Relaxed structures: Pm-3m MgPd(110) on C2/c SrSiO3(100)

11 cells of MgPd(110) on 2 of SrSiO3(100), with [1-1-4] along [011]; the film is strained by +4.3% and −3.4% in the plane and +0.7% along its normal. The learned potential PET-MAD placed the film on the substrate, for up to three pairs of terminations. DFT then relaxed up to 6 Å on each side of the interface, with the rest of the substrate held and the rest of the film rigid, and the same atoms of each slab alone.

The interface (66 Mg, 144 O, 66 Pd, 48 Si and 48 Sr atoms), relaxed in r2SCAN+rVV10:
372
Lattice="7.1194 10.8777 0 -7.1194 10.8777 0 0 0 50.4" pbc="T T F"
Sr -1.45 2.992 7.32
Sr -1.45 13.869 7.32
O 0.709 1.945 7.527
O -0.913 7.157 7.487
O 0.709 12.823 7.527
O -0.913 18.034 7.487
Si 0.362 0.789 8.588
O -0.534 4.634 8.58
Si -0.243 6.24 8.556
O -6.456 10.13 8.607
O 0.664 10.13 8.607
Si 0.362 11.666 8.588
O -0.534 15.511 8.58
Si -0.243 17.118 8.556
O -1.34 11.775 8.678
O 5.779 11.775 8.678
O 1.413 6.303 8.753
O 1.413 17.181 8.753
Sr -1.707 8.992 8.958
Sr 5.413 8.992 8.958
Sr 1.811 3.714 9.21
O -3.055 13.58 9.243
O 4.064 13.58 9.243
Sr 1.811 14.592 9.21
O -3.832 8.087 9.637
O 3.287 8.087 9.637
Si -2.363 12.283 9.905
Si 4.756 12.283 9.905
O -0.861 6.758 10.04
Si 2.422 6.818 9.976
O -6.172 12.286 10.04
O 0.947 12.286 10.04
O -0.861 17.636 10.04
Si 2.422 17.696 9.976
O 3.092 5.458 10.523
O -3.11 11.014 10.467
O 4.009 11.014 10.467
O 3.092 16.335 10.523
Sr -5.225 9.872 10.877
Sr 1.894 9.872 10.877
Sr -1.813 4.573 11.03
Sr -1.813 15.45 11.03
O -1.386 12.834 11.137
O 5.733 12.834 11.137
O 1.4 7.297 11.23
O 1.4 18.174 11.23
Si 0.261 1.991 11.437
Si -0.246 7.415 11.435
O -0.626 8.963 11.434
Si 0.261 12.869 11.437
Si -0.246 18.293 11.435
O -0.626 19.841 11.434
O 0.652 3.54 11.482
O 0.652 14.418 11.482
O 0.564 0.951 12.591
O -0.634 6.378 12.585
O 0.564 11.829 12.591
O -0.634 17.256 12.585
Sr 1.78 5.245 12.854
Sr -1.78 10.683 12.854
Sr 5.34 10.683 12.854
Sr 1.78 16.122 12.854
O -4.236 9.55 13.163
O 2.884 9.55 13.163
O -2.884 14.989 13.163
O 4.236 14.989 13.163
O -4.216 6.932 14.262
O 2.903 6.932 14.262
Si -3.863 8.488 14.291
Si 3.256 8.488 14.291
O -2.903 12.371 14.262
O 4.216 12.371 14.262
Si -3.256 13.927 14.291
Si 3.863 13.927 14.291
O -2.208 8.59 14.487
O 4.912 8.59 14.487
O -4.912 14.029 14.487
O 2.208 14.029 14.487
Sr -1.718 5.971 14.724
Sr -5.401 11.41 14.724
Sr 1.718 11.41 14.724
Sr -1.718 16.849 14.724
O 0.46 4.958 15.173
O -0.46 10.397 15.173
O 6.659 10.397 15.173
O 0.46 15.836 15.173
Si 1.192 3.652 15.713
O -4.501 9.091 15.713
Si -1.192 9.091 15.713
O 2.618 9.091 15.713
Si 5.928 9.091 15.713
O -2.618 14.529 15.713
Si 1.192 14.529 15.713
O 4.501 14.529 15.713
O 0.46 2.345 16.253
O -0.46 7.784 16.253
O 0.46 13.223 16.253
O -0.46 18.662 16.253
Sr 1.718 6.771 16.703
Sr -1.718 12.21 16.703
Sr 5.401 12.21 16.703
Sr 1.718 17.649 16.703
O 2.208 4.153 16.939
O -2.208 9.591 16.939
O 4.912 9.591 16.939
O 2.208 15.03 16.939
Si -3.863 9.693 17.136
Si 3.256 9.694 17.136
Si -3.256 15.132 17.136
Si 3.863 15.132 17.136
O -2.903 5.81 17.164
O -4.216 11.249 17.164
O 2.903 11.249 17.164
O -2.903 16.688 17.164
O -4.236 8.631 18.263
O 2.884 8.632 18.263
O -2.884 14.07 18.263
O 4.236 14.07 18.263
Sr -1.78 7.498 18.572
Sr -5.34 12.937 18.572
Sr 1.78 12.937 18.572
Sr -1.78 18.375 18.572
O 0.676 6.364 18.88
O -0.676 11.803 18.88
O 6.443 11.803 18.88
O 0.676 17.242 18.88
O 0.657 3.746 19.979
Si 0.303 5.302 20.008
O -0.657 9.185 19.979
Si -0.303 10.741 20.008
Si 6.816 10.741 20.008
O 0.657 14.624 19.979
Si 0.303 16.18 20.008
O -0.657 20.063 19.979
O -1.352 5.404 20.204
O -5.767 10.843 20.204
O 1.352 10.843 20.204
O -1.352 16.282 20.204
Sr -5.278 8.224 20.441
Sr 1.841 8.224 20.441
Sr -1.841 13.663 20.441
Sr 5.278 13.663 20.441
O -3.1 7.211 20.891
O 4.02 7.212 20.891
O -4.02 12.65 20.891
O 3.1 12.65 20.891
Si -2.368 5.905 21.43
O 0.942 5.905 21.43
Si -4.751 11.344 21.43
O -0.942 11.344 21.43
Si 2.368 11.344 21.43
O 6.178 11.344 21.43
Si -2.368 16.783 21.43
O 0.942 16.783 21.43
O -4.02 10.037 21.97
O 3.1 10.037 21.97
O -3.1 15.476 21.97
O 4.02 15.476 21.97
Sr 1.841 3.586 22.42
Sr -1.841 9.025 22.42
Sr 5.278 9.025 22.42
Sr 1.841 14.463 22.42
O -1.352 6.406 22.656
O -5.767 11.845 22.656
O 1.352 11.845 22.656
O -1.352 17.284 22.656
Si -0.303 1.069 22.853
O -0.657 2.625 22.881
Si 0.303 6.508 22.853
O 0.657 8.064 22.881
Si -0.303 11.947 22.853
O -0.657 13.503 22.881
Si 0.303 17.386 22.853
O 0.657 18.942 22.881
O 0.676 5.446 23.98
O -0.676 10.885 23.98
O 6.443 10.885 23.98
O 0.676 16.324 23.98
Sr -1.78 4.312 24.289
Sr -5.34 9.751 24.289
Sr 1.78 9.751 24.289
Sr -1.78 15.19 24.289
O 4.091 8.592 24.499
O 2.932 14.097 24.598
O -2.706 8.611 24.728
O -4.354 13.972 24.698
Si 3.792 7.536 25.641
O 2.922 11.46 25.61
O -2.937 16.863 25.596
O -4.124 11.339 25.739
Si 3.28 13.007 25.719
Si -3.849 12.907 25.782
O -2.804 6.072 25.921
Si -3.19 7.623 25.875
O 2.15 7.56 25.933
O -4.857 7.682 25.873
O -2.197 13.118 25.871
O 4.92 13.142 25.961
Sr 1.799 15.881 26.073
Sr 1.653 4.923 26.158
Sr -1.651 10.501 26.167
Sr 5.396 10.576 26.155
O 0.337 20.277 26.323
O -0.4 14.906 26.477
O 0.491 9.421 26.675
O -0.54 4.085 26.806
Si 1.091 19.053 26.943
O 4.501 8.112 27.03
Si -1.072 13.562 27.042
O 2.603 13.538 27.138
Si 1.199 8.099 27.188
Si -1.228 2.709 27.268
O -4.402 13.413 27.282
O -2.756 8.322 27.366
O -0.269 12.248 27.366
O 0.362 17.698 27.386
O -0.349 1.435 27.595
O 0.446 6.823 27.794
Sr -1.755 16.673 27.8
Sr 1.776 11.252 28.077
Sr -1.826 5.793 28.322
O -5.201 8.722 28.279
O -2.004 14.116 28.294
O 3.099 4.824 28.38
O 2.304 8.555 28.378
O 4.183 10.374 28.365
Si 3.975 8.819 28.456
Sr -5.486 11.418 28.538
O 4.819 14.011 28.474
Si -3.626 14.146 28.559
Si 3.171 14.102 28.611
O 2.823 15.673 28.569
Si -3.598 8.71 28.76
O -3.315 10.17 29.32
Sr 1.405 17.296 29.506
O 4.595 7.837 29.575
Sr 2.125 6.459 29.685
O 2.481 13.154 29.694
O -3.48 7.454 29.756
O -3.964 13.296 29.858
Mg 5.497 8.424 31.38
Mg -3.289 10.475 31.356
Mg 1.867 12.554 31.505
Mg -2.866 13.487 31.552
Mg -3.803 7.502 31.789
Mg 6.283 11.422 31.796
Mg -0.12 3.566 31.858
Pd -6.019 9.428 31.937
Mg 1.133 9.534 31.919
Pd -0.763 11.537 31.996
Pd -5.436 12.359 31.989
Pd -0.171 14.493 32.012
Mg -2.086 16.403 31.981
Pd -2.074 5.443 32.092
Pd -1.361 8.577 32.088
Pd 3.701 10.462 32.092
Pd 4.45 13.471 32.088
Mg 2.453 15.404 32.055
Pd 0.467 17.419 32.144
Pd 2.384 4.653 32.182
Mg 0.338 6.541 32.224
Pd 2.993 7.536 32.262
Pd -3.101 11.957 33.873
Pd -3.711 9.057 33.965
Pd 5.948 9.942 34.027
Pd -0.491 2.059 34.098
Mg -5.688 10.949 34.117
Pd 1.456 11.052 34.093
Mg -0.525 12.975 34.134
Pd 2.071 13.88 34.108
Pd -2.486 14.873 34.083
Pd 2.746 16.967 34.138
Pd -1.795 17.97 34.097
Mg -2.45 4.038 34.237
Mg -1.81 7.052 34.212
Mg -1.142 10.051 34.17
Mg 4.049 11.975 34.18
Mg -5.032 13.876 34.174
Mg 0.13 15.9 34.222
Mg 0.822 18.935 34.185
Pd 0.154 4.975 34.268
Mg 2.744 6.03 34.32
Pd 0.807 8.078 34.26
Mg 3.38 9.062 34.269
Mg -3.417 10.506 36.295
Mg 6.289 11.45 36.328
Mg -2.783 13.425 36.326
Mg -2.119 16.417 36.343
Mg -0.198 3.52 36.411
Pd 2.401 4.517 36.436
Pd -2.129 5.55 36.418
Mg 0.461 6.536 36.415
Mg -4.053 7.563 36.351
Pd -1.467 8.538 36.414
Pd -5.997 9.512 36.399
Mg 1.111 9.553 36.396
Pd 3.702 10.512 36.444
Pd -0.836 11.497 36.403
Pd -5.373 12.442 36.404
Mg 1.751 12.474 36.379
Pd 4.34 13.441 36.431
Pd -0.195 14.428 36.41
Mg 2.4 15.433 36.356
Pd 0.475 17.423 36.401
Mg -1.466 19.396 36.366
Pd 3.056 7.545 36.456
Pd -0.518 2.088 38.627
Mg -2.459 4.065 38.627
Pd 0.129 5.054 38.627
Mg 2.718 6.043 38.627
Mg -1.812 7.032 38.627
Pd 0.777 8.021 38.627
Pd -3.754 9.01 38.627
Mg 3.366 9.01 38.627
Mg -1.165 9.999 38.627
Pd 5.954 9.999 38.627
Mg -5.696 10.988 38.627
Pd 1.424 10.988 38.627
Pd -3.107 11.977 38.627
Mg 4.013 11.977 38.627
Mg -0.518 12.965 38.627
Mg -5.048 13.954 38.627
Pd 2.071 13.954 38.627
Pd -2.459 14.943 38.627
Mg 0.129 15.932 38.627
Pd 2.718 16.921 38.627
Pd -1.812 17.91 38.627
Mg 0.777 18.899 38.627
Mg -0.198 3.572 40.84
Mg 0.449 6.539 40.84
Mg -4.082 7.528 40.84
Mg 1.096 9.506 40.84
Mg -3.434 10.494 40.84
Mg 6.274 11.483 40.84
Mg 1.743 12.472 40.84
Mg -2.787 13.461 40.84
Mg 2.391 15.439 40.84
Mg -2.14 16.428 40.84
Mg -1.493 19.394 40.84
Pd 2.389 4.56 40.861
Pd -2.142 5.549 40.861
Pd 3.036 7.527 40.861
Pd -1.495 8.516 40.861
Pd -6.025 9.505 40.861
Pd 3.683 10.493 40.861
Pd -0.848 11.482 40.861
Pd -5.378 12.471 40.861
Pd 4.33 13.46 40.861
Pd -0.2 14.449 40.861
Pd 0.447 17.416 40.861
Pd -0.529 2.091 42.963
Pd 0.119 5.057 42.963
Pd 0.766 8.024 42.963
Pd -3.765 9.013 42.963
Pd 5.944 10.002 42.963
Pd 1.413 10.991 42.963
Pd -3.118 11.98 42.963
Pd 2.06 13.957 42.963
Pd -2.47 14.946 42.963
Pd 2.707 16.924 42.963
Pd -1.823 17.913 42.963
Mg -2.469 4.07 43.134
Mg 2.709 6.048 43.134
Mg -1.821 7.036 43.134
Mg 3.357 9.014 43.134
Mg -1.174 10.003 43.134
Mg -5.705 10.992 43.134
Mg 4.004 11.981 43.134
Mg -0.527 12.97 43.134
Mg -5.057 13.959 43.134
Mg 0.12 15.936 43.134
Mg 0.768 18.903 43.134

The strained slab of Pm-3m MgPd(110) alone (66 Mg and 66 Pd atoms), relaxed in r2SCAN+rVV10:
132
Lattice="7.1194 10.8777 0 -7.1194 10.8777 0 0 0 25.6" pbc="T T F"
Mg -0.167 3.566 7.178
Mg 0.484 6.533 7.178
Mg -4.049 7.523 7.178
Mg 1.128 9.502 7.178
Mg -3.401 10.489 7.181
Mg 6.308 11.478 7.181
Mg 1.776 12.468 7.181
Mg -2.753 13.456 7.18
Mg 2.423 15.434 7.176
Mg -2.108 16.423 7.178
Mg -1.46 19.389 7.18
Pd 2.421 4.553 7.361
Pd -2.108 5.544 7.361
Pd 3.071 7.524 7.36
Pd -1.461 8.506 7.361
Pd -5.99 9.498 7.362
Pd 3.715 10.488 7.361
Pd -0.813 11.479 7.363
Pd -5.343 12.465 7.363
Pd 4.364 13.453 7.362
Pd -0.165 14.445 7.363
Pd 0.481 17.41 7.361
Pd 0.167 5.046 9.449
Pd 0.814 8.013 9.448
Pd 5.992 9.991 9.45
Pd 2.756 16.912 9.45
Pd -0.48 2.079 9.45
Mg -2.423 4.057 9.487
Mg 2.754 6.035 9.487
Mg -1.775 7.023 9.49
Pd -3.716 9 9.45
Mg 3.403 9.002 9.489
Mg -1.129 9.99 9.487
Mg -5.658 10.978 9.49
Pd 1.46 10.98 9.451
Pd -3.07 11.967 9.451
Mg 4.048 11.968 9.491
Mg -0.482 12.959 9.49
Mg -5.013 13.945 9.491
Pd 2.107 13.946 9.451
Pd -2.423 14.934 9.45
Mg 0.165 15.924 9.49
Pd -1.775 17.901 9.451
Mg 0.813 18.89 9.489
Mg -0.159 3.564 11.68
Pd 2.429 4.551 11.709
Pd -2.103 5.541 11.709
Mg 0.488 6.529 11.68
Mg -4.044 7.519 11.68
Pd 3.078 7.518 11.707
Pd -1.455 8.507 11.708
Pd -5.985 9.496 11.708
Mg 1.135 9.497 11.678
Mg -3.394 10.485 11.68
Pd 3.725 10.484 11.709
Pd -0.805 11.473 11.709
Mg 6.313 11.474 11.68
Pd -5.337 12.463 11.709
Mg 1.784 12.463 11.68
Mg -2.747 13.451 11.679
Pd 4.372 13.452 11.708
Pd -0.157 14.44 11.707
Mg 2.429 15.431 11.68
Mg -2.1 16.419 11.68
Pd 0.487 17.407 11.709
Mg -1.453 19.386 11.68
Pd -0.484 2.08 13.917
Mg -2.425 4.058 13.917
Pd 0.164 5.047 13.917
Mg 2.752 6.035 13.917
Mg -1.778 7.024 13.917
Pd 0.811 8.013 13.917
Pd -3.72 9.002 13.917
Mg 3.4 9.002 13.917
Mg -1.131 9.991 13.917
Pd 5.989 9.991 13.917
Mg -5.661 10.98 13.917
Pd 1.458 10.98 13.917
Pd -3.073 11.969 13.917
Mg 4.047 11.969 13.917
Mg -0.484 12.958 13.917
Mg -5.014 13.946 13.917
Pd 2.105 13.947 13.917
Pd -2.425 14.935 13.917
Mg 0.164 15.924 13.917
Pd 2.752 16.913 13.917
Pd -1.778 17.902 13.917
Mg 0.811 18.891 13.917
Mg -0.164 3.564 16.13
Mg 0.483 6.531 16.13
Mg -4.047 7.52 16.13
Mg 1.13 9.498 16.13
Mg -3.4 10.487 16.13
Mg 6.308 11.476 16.13
Mg 1.777 12.464 16.13
Mg -2.753 13.453 16.13
Mg 2.425 15.431 16.13
Mg -2.106 16.42 16.13
Mg -1.459 19.387 16.13
Pd 2.423 4.552 16.151
Pd -2.108 5.541 16.151
Pd 3.07 7.519 16.151
Pd -1.461 8.508 16.151
Pd -5.991 9.497 16.151
Pd 3.717 10.486 16.151
Pd -0.813 11.475 16.151
Pd -5.344 12.463 16.151
Pd 4.364 13.452 16.151
Pd -0.166 14.441 16.151
Pd 0.481 17.408 16.151
Pd -0.495 2.083 18.253
Pd 0.153 5.05 18.253
Pd 0.8 8.016 18.253
Pd -3.731 9.005 18.253
Pd 5.978 9.994 18.253
Pd 1.447 10.983 18.253
Pd -3.083 11.972 18.253
Pd 2.094 13.95 18.253
Pd -2.436 14.938 18.253
Pd 2.742 16.916 18.253
Pd -1.789 17.905 18.253
Mg -2.434 4.062 18.424
Mg 2.743 6.04 18.424
Mg -1.787 7.029 18.424
Mg 3.391 9.007 18.424
Mg -1.14 9.995 18.424
Mg -5.67 10.984 18.424
Mg 4.038 11.973 18.424
Mg -0.493 12.962 18.424
Mg -5.023 13.951 18.424
Mg 0.154 15.929 18.424
Mg 0.802 18.895 18.424
